Relaxed structures from a DFT study of AlCl3 adsorbed on bare tetragonal SrTiO3(001), SrO-ended

They can include metastable forms and reference structures, such as a clean host or a free molecule. Learned potentials proposed many of the starting structures, and made any amorphous part.

A slab (AlCl3O56Sr24Ti16), relaxed in r2SCAN+rVV10 with the first 40 atoms held:
100
Lattice="11.0046 0 0 0 11.0046 0 0 0 29" pbc="T T F"
O 5.495 0.001 5
O 10.998 0.001 5
O 2.754 2.752 5
O 8.257 2.752 5
O 5.495 5.503 5
O 10.998 5.503 5
O 2.754 8.255 5
O 8.257 8.255 5
Sr 2.751 0.003 5.193
Sr 8.253 0.003 5.193
Sr 5.499 2.754 5.193
Sr 11.001 2.754 5.193
Sr 2.751 5.505 5.193
Sr 8.253 5.505 5.193
Sr 5.499 8.256 5.193
Sr 11.001 8.256 5.193
Ti 5.501 0.002 6.918
Ti 11.003 0.002 6.918
Ti 2.749 2.753 6.918
Ti 8.252 2.753 6.918
Ti 5.501 5.505 6.918
Ti 11.003 5.505 6.918
Ti 2.749 8.256 6.918
Ti 8.252 8.256 6.918
O 4.061 1.313 6.957
O 9.564 1.313 6.957
O 1.31 1.441 6.95
O 6.812 1.441 6.95
O 4.188 4.064 6.958
O 9.69 4.064 6.958
O 1.437 4.192 6.951
O 6.939 4.192 6.951
O 4.061 6.816 6.957
O 9.564 6.816 6.957
O 1.31 6.943 6.95
O 6.812 6.943 6.95
O 4.188 9.567 6.958
O 9.69 9.567 6.958
O 1.437 9.694 6.951
O 6.939 9.694 6.951
Sr 8.254 0.007 8.923
Sr 2.752 0.06 8.928
O 2.735 2.747 8.908
O 8.236 2.741 8.89
Sr 5.506 2.751 8.921
Sr 11.002 2.754 8.925
O 0.049 5.547 8.92
Sr 2.747 5.453 8.928
O 5.481 5.542 8.915
Sr 8.248 5.503 8.923
O 8.243 8.244 8.907
Sr 5.557 8.252 8.93
Sr 10.951 8.261 8.927
O 0.041 10.978 8.916
O 5.487 10.99 8.91
O 2.719 8.229 8.979
O 9.688 1.439 10.833
O 6.813 4.065 10.839
O 9.559 4.187 10.803
Ti 2.759 8.261 10.819
O 9.573 9.685 10.849
Ti 5.508 0.003 10.926
Ti 11.003 0 10.94
O 1.434 1.319 10.895
O 6.938 1.317 10.853
O 4.185 1.44 10.867
Ti 2.753 2.758 10.924
Ti 8.257 2.754 10.887
O 1.319 4.076 10.879
O 4.057 4.194 10.85
Ti 5.503 5.498 10.936
Ti 11 5.499 10.943
O 6.936 6.821 10.895
O 9.698 6.948 10.872
Ti 8.261 8.255 10.924
O 6.824 9.572 10.871
O 4.053 9.679 10.916
O 4.166 6.957 10.981
O 1.334 9.552 10.998
O 1.455 6.845 11.067
Sr 8.258 0.019 12.655
Sr 2.771 0.072 12.697
Sr 5.525 2.75 12.655
Sr 10.975 2.749 12.663
Sr 2.767 5.43 12.72
Sr 8.254 5.467 12.662
Sr 10.938 8.244 12.718
Sr 5.578 8.262 12.7
O 5.53 0.033 12.811
O 10.907 0.04 12.814
O 2.771 2.779 12.823
O 8.263 2.762 12.798
O 5.523 5.413 12.813
O 10.877 5.394 12.806
O 8.283 8.27 12.822
O 2.881 8.372 13.123
Al 2.856 8.351 14.827
Cl 1.389 6.854 15.395
Cl 4.802 7.818 15.618
Cl 2.277 10.287 15.607

A slab (AlCl3O56Sr24Ti16), relaxed in r2SCAN+rVV10 with the first 40 atoms held:
100
Lattice="11.0046 0 0 0 11.0046 0 0 0 29" pbc="T T F"
O 5.495 0.001 5
O 10.998 0.001 5
O 2.754 2.752 5
O 8.257 2.752 5
O 5.495 5.503 5
O 10.998 5.503 5
O 2.754 8.255 5
O 8.257 8.255 5
Sr 2.751 0.003 5.193
Sr 8.253 0.003 5.193
Sr 5.499 2.754 5.193
Sr 11.001 2.754 5.193
Sr 2.751 5.505 5.193
Sr 8.253 5.505 5.193
Sr 5.499 8.256 5.193
Sr 11.001 8.256 5.193
Ti 5.501 0.002 6.918
Ti 11.003 0.002 6.918
Ti 2.749 2.753 6.918
Ti 8.252 2.753 6.918
Ti 5.501 5.505 6.918
Ti 11.003 5.505 6.918
Ti 2.749 8.256 6.918
Ti 8.252 8.256 6.918
O 4.061 1.313 6.957
O 9.564 1.313 6.957
O 1.31 1.441 6.95
O 6.812 1.441 6.95
O 4.188 4.064 6.958
O 9.69 4.064 6.958
O 1.437 4.192 6.951
O 6.939 4.192 6.951
O 4.061 6.816 6.957
O 9.564 6.816 6.957
O 1.31 6.943 6.95
O 6.812 6.943 6.95
O 4.188 9.567 6.958
O 9.69 9.567 6.958
O 1.437 9.694 6.951
O 6.939 9.694 6.951
O 0.049 0.039 8.919
O 5.485 0.035 8.914
Sr 8.247 0 8.923
Sr 5.557 2.749 8.93
O 8.241 2.745 8.907
Sr 10.951 2.759 8.928
O 0.043 5.471 8.917
O 5.485 5.483 8.911
Sr 8.255 5.507 8.924
Sr 2.752 5.56 8.929
O 8.234 8.248 8.891
O 2.733 8.252 8.908
Sr 5.505 8.253 8.922
Sr 11.003 8.255 8.925
Sr 2.746 10.953 8.93
O 2.715 2.739 8.978
Ti 2.759 2.754 10.817
O 9.694 6.95 10.826
O 6.806 9.56 10.845
O 9.552 9.696 10.808
O 6.944 1.31 10.893
O 9.704 1.453 10.864
Ti 8.261 2.75 10.924
O 6.817 4.063 10.877
O 4.043 4.182 10.928
O 9.567 4.189 10.852
Ti 5.507 5.505 10.927
Ti 11.002 5.501 10.944
O 1.443 6.811 10.894
O 6.944 6.811 10.853
O 4.191 6.948 10.862
Ti 2.752 8.255 10.926
Ti 8.257 8.253 10.886
O 1.31 9.569 10.886
O 4.052 9.699 10.851
Ti 5.502 10.998 10.934
Ti 10.999 10.999 10.939
O 4.175 1.461 10.96
O 1.328 4.04 11.019
O 1.461 1.334 11.05
Sr 10.938 2.729 12.718
Sr 5.577 2.756 12.697
Sr 8.257 5.52 12.659
Sr 2.766 5.567 12.705
Sr 5.522 8.249 12.657
Sr 10.97 8.251 12.666
Sr 2.766 10.931 12.719
Sr 8.252 10.968 12.662
O 8.288 2.761 12.821
O 5.525 5.545 12.811
O 10.896 5.561 12.812
O 2.773 8.269 12.823
O 8.264 8.261 12.799
O 5.515 10.929 12.814
O 10.874 10.919 12.805
O 2.89 2.819 13.127
Al 2.871 2.808 14.832
Cl 1.583 1.169 15.437
Cl 4.862 2.528 15.637
Cl 2.051 4.676 15.564

A slab (O56Sr24Ti16), relaxed in r2SCAN+rVV10 with the first 40 atoms held:
96
Lattice="11.0046 0 0 0 11.0046 0 0 0 25" pbc="T T F"
O 5.495 0.001 5
O 10.998 0.001 5
O 2.754 2.752 5
O 8.257 2.752 5
O 5.495 5.503 5
O 10.998 5.503 5
O 2.754 8.255 5
O 8.257 8.255 5
Sr 2.751 0.003 5.193
Sr 8.253 0.003 5.193
Sr 5.499 2.754 5.193
Sr 11.001 2.754 5.193
Sr 2.751 5.505 5.193
Sr 8.253 5.505 5.193
Sr 5.499 8.256 5.193
Sr 11.001 8.256 5.193
Ti 5.501 0.002 6.918
Ti 11.003 0.002 6.918
Ti 2.749 2.753 6.918
Ti 8.252 2.753 6.918
Ti 5.501 5.505 6.918
Ti 11.003 5.505 6.918
Ti 2.749 8.256 6.918
Ti 8.252 8.256 6.918
O 4.061 1.313 6.957
O 9.564 1.313 6.957
O 1.31 1.441 6.95
O 6.812 1.441 6.95
O 4.188 4.064 6.958
O 9.69 4.064 6.958
O 1.437 4.192 6.951
O 6.939 4.192 6.951
O 4.061 6.816 6.957
O 9.564 6.816 6.957
O 1.31 6.943 6.95
O 6.812 6.943 6.95
O 4.188 9.567 6.958
O 9.69 9.567 6.958
O 1.437 9.694 6.951
O 6.939 9.694 6.951
O 0.003 0.002 8.917
Sr 2.75 0.001 8.918
O 5.505 0.002 8.917
Sr 8.252 0.001 8.918
Sr -0.001 2.752 8.917
O 2.744 2.752 8.918
Sr 5.501 2.752 8.917
O 8.247 2.752 8.917
O 0.002 5.505 8.917
Sr 2.75 5.504 8.917
O 5.504 5.505 8.917
Sr 8.252 5.504 8.917
Sr -0.001 8.255 8.918
O 2.744 8.254 8.918
Sr 5.501 8.255 8.918
O 8.247 8.254 8.917
Ti 0 0.001 10.916
Ti 5.502 0.001 10.916
O 1.436 1.314 10.884
O 6.938 1.314 10.883
O 4.187 1.44 10.879
O 9.69 1.44 10.878
Ti 2.751 2.752 10.916
Ti 8.253 2.752 10.915
O 1.311 4.065 10.883
O 6.813 4.066 10.882
O 4.062 4.191 10.877
O 9.564 4.191 10.877
Ti 0 5.503 10.916
Ti 5.502 5.503 10.916
O 1.437 6.816 10.884
O 6.939 6.817 10.884
O 4.187 6.942 10.879
O 9.69 6.942 10.879
Ti 2.751 8.254 10.917
Ti 8.253 8.254 10.916
O 1.31 9.567 10.883
O 6.813 9.568 10.882
O 4.062 9.694 10.877
O 9.564 9.693 10.877
Sr 2.752 0.001 12.643
Sr 8.255 0 12.642
Sr 5.501 2.752 12.642
Sr 11.002 2.752 12.642
Sr 2.752 5.502 12.643
Sr 8.255 5.502 12.642
Sr 5.501 8.254 12.642
Sr 11.002 8.254 12.643
O 5.497 0.001 12.834
O 10.998 0.001 12.834
O 2.752 2.754 12.834
O 8.254 2.754 12.834
O 5.496 5.503 12.834
O 10.998 5.503 12.834
O 2.753 8.257 12.835
O 8.255 8.256 12.834
